Relaxed structures: I-4 ZnAl2Se4(100) on R3m MoS2(0001)

2 cells of ZnAl2Se4(100) on 14 of MoS2(0001), with [010] along [10-10]; the film is strained by +2.5% and −0.7% in the plane and −0.8% along its normal. The learned potential PET-MAD placed the film on the substrate, for up to three pairs of terminations. DFT then relaxed up to 6 Å on each side of the interface, with the rest of the substrate held and the rest of the film rigid, and the same atoms of each slab alone.

The strained slab of I-4 ZnAl2Se4(100) alone (28 Al, 56 Se and 14 Zn atoms), relaxed in r2SCAN+rVV10:
98
Lattice="0 5.5037 0 -22.2429 0 0 0 0 33.6" pbc="T T F"
Se -12.908 2.187 6.983
Se -1.786 2.186 6.983
Se -21.16 5.064 7.111
Se -10.04 5.064 7.111
Al -11.539 0.925 8.334
Al -0.417 0.925 8.335
Zn -13.769 3.306 8.802
Zn -2.647 3.305 8.803
Al -20.28 4.003 8.909
Al -9.159 4.003 8.909
Se -18.333 5.023 9.811
Se -7.212 5.023 9.811
Se -15.706 2.2 9.868
Se -4.584 2.199 9.868
Se -21.313 2.23 9.99
Se -10.192 2.23 9.99
Se -12.746 5.083 10.023
Se -1.624 5.082 10.024
Zn -19.753 0.909 11.329
Al -14.282 0.876 11.298
Zn -8.632 0.909 11.329
Al -3.16 0.875 11.298
Al -17.015 3.627 11.289
Al -5.893 3.627 11.289
Se -12.817 2.287 12.601
Se -1.696 2.287 12.601
Se -21.256 4.949 12.643
Se -10.135 4.949 12.643
Se -15.728 5.081 12.698
Se -4.607 5.08 12.698
Se -18.325 2.256 12.763
Se -7.204 2.255 12.763
Al -11.476 0.893 14.031
Al -0.354 0.893 14.031
Al -19.817 3.646 14.041
Al -8.695 3.646 14.041
Zn -14.253 3.64 14.052
Zn -3.132 3.64 14.052
Se -18.363 5.047 15.341
Se -7.242 5.047 15.341
Se -15.719 2.187 15.393
Se -4.598 2.187 15.393
Se -21.265 2.325 15.427
Se -10.143 2.325 15.427
Se -12.792 5.009 15.487
Se -1.671 5.009 15.487
Zn -19.814 0.888 16.8
Al -14.256 0.894 16.79
Zn -8.693 0.888 16.8
Al -3.135 0.894 16.79
Al -17.036 3.645 16.78
Al -5.915 3.645 16.78
Se -12.803 2.295 18.09
Se -1.681 2.295 18.09
Se -21.28 4.939 18.142
Se -10.158 4.939 18.142
Se -18.353 2.257 18.236
Se -7.232 2.257 18.236
Se -15.704 5.076 18.176
Se -4.583 5.076 18.176
Al -11.476 0.893 19.529
Al -0.354 0.893 19.529
Al -19.817 3.646 19.539
Zn -14.253 3.64 19.549
Al -8.695 3.646 19.539
Zn -3.132 3.64 19.549
Se -18.363 5.047 20.839
Se -7.242 5.047 20.839
Se -15.719 2.187 20.89
Se -4.598 2.187 20.89
Se -21.265 2.325 20.925
Se -10.143 2.325 20.925
Se -12.813 5.008 20.975
Se -1.691 5.008 20.975
Zn -19.79 0.875 22.281
Al -14.275 0.9 22.295
Zn -8.668 0.875 22.281
Al -3.153 0.9 22.295
Al -17.023 3.657 22.28
Al -5.902 3.657 22.28
Se -12.76 2.209 23.581
Se -1.638 2.209 23.581
Se -21.33 5.042 23.609
Se -10.208 5.042 23.609
Se -15.713 5.079 23.706
Se -4.591 5.079 23.706
Se -18.34 2.261 23.765
Se -7.219 2.261 23.765
Al -20.275 3.277 24.69
Al -9.154 3.277 24.69
Zn -13.789 3.992 24.795
Zn -2.667 3.992 24.795
Al -11.543 0.86 25.262
Al -0.422 0.86 25.262
Se -21.157 2.216 26.491
Se -10.036 2.216 26.491
Se -12.924 5.102 26.611
Se -1.802 5.102 26.611
